Relaxed structures from a DFT study of Cl on O's site next to a vacancy of O in Cu2O (Pn-3m)

They can include metastable forms, forms that only their symmetry keeps from distorting, and reference structures, such as a clean host or a free molecule. Many lattices were held, and may come from another functional. Learned potentials proposed many of the starting structures, and made any amorphous part.

A supercell with the defect (1 Cl, 80 Cu and 38 O atoms, charge -1), relaxed in r2SCAN:
119
Lattice="-8.494 4.247 8.494 8.494 -8.494 4.247 8.494 4.247 8.494" pbc="T T T"
Cu 2.084 0.002 2.11
O 3.11 -1.065 3.225
Cu 6.398 -6.356 4.205
Cu 0.021 0.001 4.236
Cu 4.257 0.02 4.21
Cu 2.111 2.101 4.242
Cu 4.196 -4.294 4.273
Cu 2.058 -2.167 4.274
Cu -2.15 2.125 4.262
O 5.43 1.12 5.136
O 5.245 -3.168 5.301
O 1.073 1.039 5.342
O -3.202 1.074 5.353
Cu -4.434 2.145 6.239
Cu 4.354 2.119 6.249
Cu 8.469 -6.364 6.346
Cu 6.41 0.052 6.279
Cu 6.323 -4.229 6.359
Cu 0.034 -2.105 6.433
Cu 4.195 -2.13 6.411
Cu 8.451 -2.115 6.391
Cu -2.115 0.025 6.4
Cu 2.139 -0.014 6.422
Cu -0.004 2.126 6.377
O -5.724 3.199 7.054
O 7.384 -5.313 7.409
O 7.375 -1.036 7.437
O 3.277 3.138 7.361
O -1.078 3.21 7.415
O 7.532 3.157 7.353
O 3.167 -1.079 7.517
O -1.022 -1.004 7.466
Cu 6.435 2.163 8.444
Cu 8.453 -4.272 8.494
Cu 4.161 -4.236 8.516
Cu 6.31 -2.11 8.487
Cu 4.272 0.039 8.476
Cu 8.496 0.001 8.498
Cu -2.142 2.153 8.494
Cu 2.17 2.163 8.467
Cu 10.637 -2.203 8.573
Cu 0.079 0.011 8.564
Cu 2.167 -1.856 8.954
O 5.345 1.128 9.512
O 5.234 -3.157 9.559
O 9.515 -3.242 9.596
O 9.625 1.019 9.575
O -3.178 1.101 9.605
O 1.098 1.171 9.592
Cu 2.024 -3.677 10.534
Cu -2.313 4.225 10.46
Cu 10.634 -4.295 10.617
Cu 6.32 -4.235 10.601
Cu 12.755 -2.208 10.616
Cu 4.208 -2.053 10.646
Cu 8.443 -2.139 10.614
Cu -2.085 0.03 10.646
Cu 6.385 0.031 10.571
Cu 8.543 2.109 10.601
Cu -0.056 2.203 10.594
Cu 4.271 2.181 10.583
Cu 6.375 4.281 10.573
Cu 0.448 -1.855 10.67
Cu 10.648 -0.07 10.653
Cu 2.188 0.153 10.692
Cu -4.296 2.134 10.655
Cu 2.027 4.315 10.659
O -1.202 3.231 11.605
O 3.173 3.221 11.635
O 7.465 3.216 11.615
O 11.671 -1.181 11.717
O -0.997 -1.066 11.651
O 7.353 -1.09 11.657
O 3.265 -0.903 11.767
Cu 3.91 -4.385 12.426
Cu 6.204 -2.236 12.627
Cu 12.792 -4.252 12.684
Cu 0.044 -4.212 12.652
Cu 2.145 -2.049 12.72
Cu -2.201 2.148 12.714
Cu 2.141 2.142 12.735
Cu 6.453 2.164 12.741
Cu -0.018 4.074 12.747
Cu 4.231 4.28 12.731
Cu 8.433 -4.201 12.782
Cu 10.529 -2.14 12.819
Cu 8.399 -0.082 12.817
Cu -0.002 0.025 12.755
Cu 4.351 0.148 12.806
Cu 2.241 6.096 12.77
O 4.999 -3.411 13.507
O 1.062 -3.146 13.762
O 13.793 -3.142 13.77
O 9.497 1.007 13.848
O 1.06 1.095 13.821
O 1.12 5.024 13.843
O 9.398 -3.095 13.918
O 5.5 1.105 13.891
Cu 7.809 -2.212 14.605
Cu 6.129 -0.551 14.635
Cu 4.115 -2.243 14.711
Cu 12.721 -2.109 14.864
Cu 2.095 -0.002 14.879
Cu 10.639 -0.013 14.879
Cu 4.37 2.088 14.944
Cu 2.189 4.053 14.949
Cu 0.05 6.089 14.969
O 3.158 -1.11 15.883
O 11.636 -1.118 15.975
O 3.28 3.074 16.051
Cu 6.099 -2.2 16.313
Cu 1.993 6.36 16.836
Cl 8.391 -1.077 16.852
Cu 4.351 -0.095 16.895
Cu 6.44 2.148 17.028
Cu 4.295 4.217 17.072
Cu 8.795 0.99 17.297
O 5.351 1.026 18.002
Cu 6.418 0.01 19.113
